Relaxed structures from a DFT study of SiHI2 adsorbed on Si-terminated HfSi(210) (axes b < c < a)

They can include metastable forms and reference structures, such as a clean host or a free molecule. Learned potentials proposed many of the starting structures, and made any amorphous part.

A slab (HHf24I2Si25), relaxed in rev-vdW-DF2 with the first 20 atoms held:
52
Lattice="11.48 0 0 -4.7718 9.3161 0 0 0 22.5" pbc="T T F"
Si 0.788 1.233 6
Si 4.815 4.577 6
Si -1.598 5.891 6
Si 2.429 9.235 6
Hf 9.566 1.217 6.156
Hf 3.223 2.393 6.156
Hf 7.18 5.875 6.156
Hf 0.837 7.051 6.156
Hf 6.514 2.595 6.669
Hf 0.172 3.771 6.669
Hf 4.129 7.253 6.669
Hf -2.214 8.428 6.669
Si 4.923 0.411 6.825
Si 8.95 3.754 6.825
Si 2.537 5.069 6.825
Si 6.564 8.412 6.825
Si 2.329 3.303 8.543
Si 7.395 4.618 8.543
Si -0.057 7.961 8.543
Si 5.009 9.276 8.543
Hf 2.307 9.274 8.739
Hf 0.741 1.113 8.763
Hf 4.694 4.611 8.75
Hf -1.646 5.765 8.752
Hf 4.028 1.338 9.226
Hf 9.177 2.49 9.25
Hf 1.64 6.003 9.225
Hf 6.798 7.145 9.243
Si 4.074 7.182 9.341
Si -2.308 8.416 9.345
Si 6.456 2.518 9.404
Si 0.077 3.773 9.388
Hf 2.266 3.345 11.173
Hf 7.386 4.51 11.245
Hf -0.136 8.009 11.176
Hf 5.03 9.167 11.179
Si -0.093 2.083 11.346
Si 4.957 3.319 11.338
Si -2.53 6.739 11.301
Si 2.589 7.981 11.306
Hf 1.592 0.074 11.624
Hf 4.377 5.902 11.611
Hf 6.709 1.211 11.795
Hf -0.767 4.787 11.77
Si 3.936 1.218 12.011
Si 9.097 2.439 11.993
Si 1.676 5.872 12.006
Si 6.674 7.198 12.049
H 7.47 4.545 13.344
Si 8.441 3.46 14.024
I 6.458 1.198 14.605
I -0.946 5.338 14.564

A slab (HHf24I2Si25), relaxed in rev-vdW-DF2 with the first 20 atoms held:
52
Lattice="11.48 0 0 -4.7718 9.3161 0 0 0 22.5" pbc="T T F"
Si 0.788 1.233 6
Si 4.815 4.577 6
Si -1.598 5.891 6
Si 2.429 9.235 6
Hf 9.566 1.217 6.156
Hf 3.223 2.393 6.156
Hf 7.18 5.875 6.156
Hf 0.837 7.051 6.156
Hf 6.514 2.595 6.669
Hf 0.172 3.771 6.669
Hf 4.129 7.253 6.669
Hf -2.214 8.428 6.669
Si 4.923 0.411 6.825
Si 8.95 3.754 6.825
Si 2.537 5.069 6.825
Si 6.564 8.412 6.825
Si 2.329 3.303 8.543
Si 7.395 4.618 8.543
Si -0.057 7.961 8.543
Si 5.009 9.276 8.543
Hf 4.692 4.611 8.742
Hf 2.3 9.267 8.749
Hf 0.738 1.113 8.774
Hf -1.637 5.766 8.752
Hf 4.027 1.351 9.232
Hf 9.189 2.485 9.249
Hf 1.647 5.997 9.241
Hf 6.793 7.145 9.227
Si 6.459 2.52 9.35
Si 0.082 3.767 9.402
Si 4.067 7.18 9.35
Si -2.306 8.431 9.386
Hf 2.266 3.329 11.186
Hf 7.381 4.513 11.178
Si -2.559 6.718 11.24
Hf -0.147 7.987 11.207
Hf 5.008 9.174 11.182
Si 4.971 3.322 11.329
Si 2.588 7.971 11.345
Si -0.131 2.071 11.372
Hf 6.748 1.231 11.62
Hf 4.368 5.891 11.613
Hf 1.611 0.075 11.779
Hf -0.799 4.77 11.79
Si 4.027 1.231 12.024
Si 9.046 2.503 12.046
Si 1.67 5.838 12.031
Si 6.664 7.158 12.024
Si -0.533 7.745 13.799
I -1.241 5.269 14.656
I -2.794 8.961 14.713
H 0.278 8.033 15.042

A slab (HHf24I2Si25), relaxed in rev-vdW-DF2 with the first 20 atoms held:
52
Lattice="11.48 0 0 -4.7718 9.3161 0 0 0 22.5" pbc="T T F"
Si 0.788 1.233 6
Si 4.815 4.577 6
Si -1.598 5.891 6
Si 2.429 9.235 6
Hf 9.566 1.217 6.156
Hf 3.223 2.393 6.156
Hf 7.18 5.875 6.156
Hf 0.837 7.051 6.156
Hf 6.514 2.595 6.669
Hf 0.172 3.771 6.669
Hf 4.129 7.253 6.669
Hf -2.214 8.428 6.669
Si 4.923 0.411 6.825
Si 8.95 3.754 6.825
Si 2.537 5.069 6.825
Si 6.564 8.412 6.825
Si 2.329 3.303 8.543
Si 7.395 4.618 8.543
Si -0.057 7.961 8.543
Si 5.009 9.276 8.543
Hf 0.752 1.107 8.741
Hf 4.688 4.612 8.748
Hf 2.305 9.27 8.749
Hf -1.654 5.775 8.767
Hf 4.034 1.335 9.235
Hf 9.176 2.49 9.228
Hf 1.639 6.008 9.233
Hf 6.799 7.143 9.251
Si 6.451 2.523 9.353
Si 0.075 3.775 9.37
Si 4.066 7.18 9.357
Si -2.306 8.429 9.411
Si -0.178 2.054 11.194
Hf 2.245 3.339 11.184
Hf 7.39 4.516 11.184
Hf -0.125 7.989 11.192
Hf 4.989 9.171 11.184
Si 4.965 3.313 11.348
Si -2.519 6.731 11.375
Si 2.581 7.992 11.35
Hf 6.745 1.239 11.621
Hf 4.357 5.891 11.632
Hf -0.77 4.708 11.741
Hf 1.562 0.114 11.812
Si 4.029 1.184 12.032
Si 9.052 2.509 12.042
Si 1.612 5.893 12.022
Si 6.661 7.159 12.053
Si 1.272 3.511 13.602
H -0.281 3.933 13.672
I 0.807 0.899 14.561
I 2.024 4.646 15.722

A slab (HHf24I2Si25), relaxed in rev-vdW-DF2 with the first 20 atoms held:
52
Lattice="11.48 0 0 -4.7718 9.3161 0 0 0 22.5" pbc="T T F"
Si 0.788 1.233 6
Si 4.815 4.577 6
Si -1.598 5.891 6
Si 2.429 9.235 6
Hf 9.566 1.217 6.156
Hf 3.223 2.393 6.156
Hf 7.18 5.875 6.156
Hf 0.837 7.051 6.156
Hf 6.514 2.595 6.669
Hf 0.172 3.771 6.669
Hf 4.129 7.253 6.669
Hf -2.214 8.428 6.669
Si 4.923 0.411 6.825
Si 8.95 3.754 6.825
Si 2.537 5.069 6.825
Si 6.564 8.412 6.825
Si 2.329 3.303 8.543
Si 7.395 4.618 8.543
Si -0.057 7.961 8.543
Si 5.009 9.276 8.543
Hf 4.688 4.613 8.749
Hf 2.307 9.277 8.71
Hf 0.736 1.109 8.753
Hf -1.643 5.766 8.757
Hf 4.018 1.332 9.201
Hf 6.795 7.138 9.249
Hf 9.187 2.484 9.256
Hf 1.665 5.996 9.268
Si -2.322 8.415 9.337
Si 6.463 2.508 9.369
Si 0.085 3.766 9.36
Si 4.088 7.173 9.39
Hf -0.181 8.023 11.142
Si 2.537 7.999 11.124
Si 5.009 3.278 11.21
Hf 7.393 4.526 11.192
Hf 4.988 9.185 11.205
Hf 2.253 3.362 11.26
Si -2.54 6.736 11.344
Si -0.141 2.084 11.366
Hf 1.585 0.075 11.619
Hf -0.834 4.73 11.629
Hf 6.747 1.196 11.731
Hf 4.311 5.885 11.803
Si 3.983 1.177 11.983
Si 9.049 2.548 12.048
Si 1.467 5.967 12.112
Si 6.657 7.184 12.069
Si 2.941 6.897 13.876
I 3.489 3.911 14.051
I 7.052 0.176 14.483
H 2.374 6.503 15.212

A slab (HHf24I2Si25), relaxed in rev-vdW-DF2 with the first 20 atoms held:
52
Lattice="11.48 0 0 -4.7718 9.3161 0 0 0 22.5" pbc="T T F"
Si 0.788 1.233 6
Si 4.815 4.577 6
Si -1.598 5.891 6
Si 2.429 9.235 6
Hf 9.566 1.217 6.156
Hf 3.223 2.393 6.156
Hf 7.18 5.875 6.156
Hf 0.837 7.051 6.156
Hf 6.514 2.595 6.669
Hf 0.172 3.771 6.669
Hf 4.129 7.253 6.669
Hf -2.214 8.428 6.669
Si 4.923 0.411 6.825
Si 8.95 3.754 6.825
Si 2.537 5.069 6.825
Si 6.564 8.412 6.825
Si 2.329 3.303 8.543
Si 7.395 4.618 8.543
Si -0.057 7.961 8.543
Si 5.009 9.276 8.543
Hf 0.736 1.109 8.754
Hf 4.69 4.616 8.753
Hf -1.642 5.77 8.756
Hf 2.305 9.27 8.759
Hf 4.026 1.345 9.248
Hf 9.187 2.489 9.248
Hf 1.647 5.997 9.237
Hf 6.803 7.131 9.206
Si 6.456 2.526 9.359
Si 0.08 3.762 9.35
Si 4.073 7.179 9.399
Si -2.312 8.436 9.39
Hf 2.249 3.36 11.187
Hf 7.393 4.538 11.173
Hf -0.131 8.012 11.184
Hf 4.987 9.186 11.204
Si -0.141 2.09 11.318
Si 4.959 3.341 11.349
Si -2.5 6.743 11.329
Si 2.558 7.985 11.332
Hf 6.757 1.254 11.636
Hf -0.785 4.751 11.627
Hf 1.585 0.094 11.785
Hf 4.363 5.917 11.783
Si 6.713 7.147 11.925
Si 9.058 2.572 12.049
Si 1.585 5.882 12.049
Si 4.013 1.219 12.065
Si 5.082 9.058 13.84
I 0.925 0.1 14.7
I 4.415 6.565 14.719
H 9.248 0.411 15.056
